Relaxed structures from a DFT study of these cases:
- the reaction Ni* + Hacnac(g) → Ni(acnac)* + H* (on O) (acnac = 4-iminopent-2-en-2-olate) at a top Ni atom (originally bonded to 5 O) on bare NiO(100)
- a top Ni atom (originally bonded to 5 O) carrying 1 acnac (the surface has 1 H on its O atoms; acnac = 4-iminopent-2-en-2-olate) on bare NiO(100)

They can include metastable forms and reference structures, such as a clean host or a free molecule. Learned potentials proposed many of the starting structures, and made any amorphous part.

A slab (C5H9NNi80O81), relaxed in r2SCAN+rVV10 with the first 64 atoms held:
176
Lattice="11.7531 0 0 2.9383 11.7208 0 0 0 27.5" pbc="T T F"
O 0 0.001 6
O 2.938 0.001 6
O 5.876 0.001 6
O 8.815 0.001 6
Ni 1.469 1.471 6.013
Ni 4.407 1.471 6.012
Ni 7.346 1.471 6.012
Ni 10.284 1.471 6.012
O 2.938 2.932 6
O 5.876 2.932 6
O 8.815 2.932 6
O 11.753 2.932 6
Ni 1.469 4.401 6.013
Ni 4.407 4.401 6.013
Ni 7.346 4.401 6.013
Ni 10.284 4.401 6.013
O 2.938 5.862 6
O 5.876 5.862 6
O 8.815 5.862 6
O 11.753 5.862 6
Ni 4.407 7.331 6.013
Ni 7.346 7.331 6.013
Ni 10.284 7.331 6.013
Ni 13.222 7.331 6.013
O 2.938 8.792 6
O 5.877 8.792 6
O 8.815 8.792 6
O 11.753 8.792 6
Ni 4.407 10.261 6.013
Ni 7.346 10.261 6.013
Ni 10.284 10.261 6.013
Ni 13.222 10.261 6.013
Ni 2.938 2.915 8.049
Ni 5.877 2.915 8.049
Ni 8.815 2.915 8.049
Ni 11.753 2.915 8.049
Ni 2.938 5.845 8.049
Ni 5.877 5.845 8.049
Ni 8.815 5.845 8.049
Ni 11.753 5.845 8.049
Ni 2.938 8.775 8.049
Ni 5.877 8.775 8.049
Ni 8.815 8.775 8.049
Ni 11.753 8.775 8.049
Ni 2.938 11.705 8.049
Ni 5.876 11.705 8.049
Ni 8.815 11.705 8.049
Ni 11.753 11.705 8.049
O 1.469 1.448 8.062
O 4.407 1.448 8.061
O 7.346 1.448 8.061
O 10.284 1.448 8.062
O 1.469 4.378 8.062
O 4.407 4.378 8.062
O 7.346 4.378 8.062
O 10.284 4.378 8.062
O 4.407 7.308 8.062
O 7.346 7.308 8.062
O 10.284 7.308 8.062
O 13.222 7.308 8.062
O 4.407 10.238 8.062
O 7.346 10.238 8.062
O 10.284 10.238 8.062
O 13.222 10.238 8.062
Ni 1.469 1.441 10.126
Ni 4.409 1.441 10.128
Ni 7.346 1.442 10.127
Ni 10.285 1.442 10.127
O 2.941 2.908 10.128
O 5.877 2.91 10.131
O 8.812 2.911 10.132
O 11.751 2.906 10.126
Ni 1.469 4.374 10.129
Ni 4.405 4.371 10.139
Ni 7.345 4.372 10.135
Ni 10.284 4.374 10.13
O 2.943 5.837 10.133
O 5.877 5.838 10.147
O 8.809 5.838 10.136
O 11.751 5.838 10.128
Ni 4.406 7.303 10.147
Ni 7.344 7.302 10.139
Ni 10.284 7.301 10.13
Ni 13.224 7.301 10.13
O 2.941 8.763 10.133
O 5.878 8.761 10.137
O 8.812 8.761 10.133
O 11.752 8.767 10.127
Ni 4.41 10.23 10.129
Ni 7.345 10.231 10.129
Ni 10.285 10.232 10.128
Ni 13.224 10.23 10.128
O 2.938 11.695 10.125
O 5.879 11.699 10.127
O 8.817 11.696 10.128
O 11.755 11.698 10.126
O 1.465 1.43 12.185
O 4.408 1.43 12.193
O 7.355 1.435 12.19
O 10.284 1.437 12.193
Ni 2.937 2.897 12.202
Ni 5.877 2.897 12.213
Ni 8.818 2.898 12.206
Ni 11.754 2.898 12.208
O 1.463 4.36 12.19
O 4.422 4.366 12.234
O 7.331 4.389 12.221
O 10.282 4.367 12.197
Ni 2.944 5.831 12.221
Ni 5.855 5.823 12.205
Ni 8.816 5.831 12.223
Ni 11.756 5.83 12.207
O 7.328 7.274 12.233
O 10.282 7.299 12.197
O 13.215 7.301 12.193
Ni 2.943 8.753 12.213
Ni 5.874 8.755 12.228
Ni 8.817 8.761 12.207
Ni 11.756 8.761 12.21
O 4.411 10.229 12.192
O 7.353 10.227 12.191
O 10.285 10.227 12.194
O 13.222 10.229 12.189
Ni 2.937 11.687 12.204
Ni 5.878 11.69 12.206
Ni 8.819 11.691 12.206
Ni 11.756 11.689 12.206
O 4.425 7.279 12.256
Ni 1.461 1.408 14.235
Ni 4.414 1.417 14.243
Ni 7.35 1.405 14.242
Ni 10.292 1.41 14.243
O 2.905 2.845 14.224
O 5.906 2.859 14.235
Ni 10.305 4.346 14.247
Ni 1.465 4.353 14.241
O 2.905 5.814 14.22
Ni 10.308 7.277 14.247
Ni 13.228 7.275 14.248
O 2.909 8.789 14.232
Ni 4.406 10.22 14.233
Ni 7.354 10.229 14.239
Ni 10.296 10.213 14.245
Ni 13.218 10.212 14.24
O 8.838 2.872 14.254
O 11.752 2.883 14.259
Ni 4.347 4.278 14.337
Ni 7.408 4.288 14.26
O 8.841 5.816 14.272
O 11.755 5.816 14.255
Ni 7.413 7.34 14.28
O 11.753 8.748 14.261
O 5.914 8.792 14.255
O 8.84 8.759 14.256
O 2.938 11.679 14.256
O 5.877 11.681 14.257
O 8.82 11.675 14.257
O 11.757 11.677 14.258
Ni 4.359 7.339 14.418
O 6.031 5.833 14.487
H 5.695 5.728 15.414
O 4.568 4.637 16.276
N 4.514 7.574 16.394
H 4.925 8.498 16.508
H 2.502 3.014 16.557
C 3.567 4.783 17.071
C 3.787 7.251 17.433
C 2.851 3.518 17.465
C 3.169 5.987 17.626
H 3.561 2.838 17.942
H 2.011 3.696 18.134
H 4.002 9.23 18.28
H 2.42 5.937 18.407
C 3.572 8.26 18.532
H 2.502 8.391 18.71
H 4.009 7.909 19.469
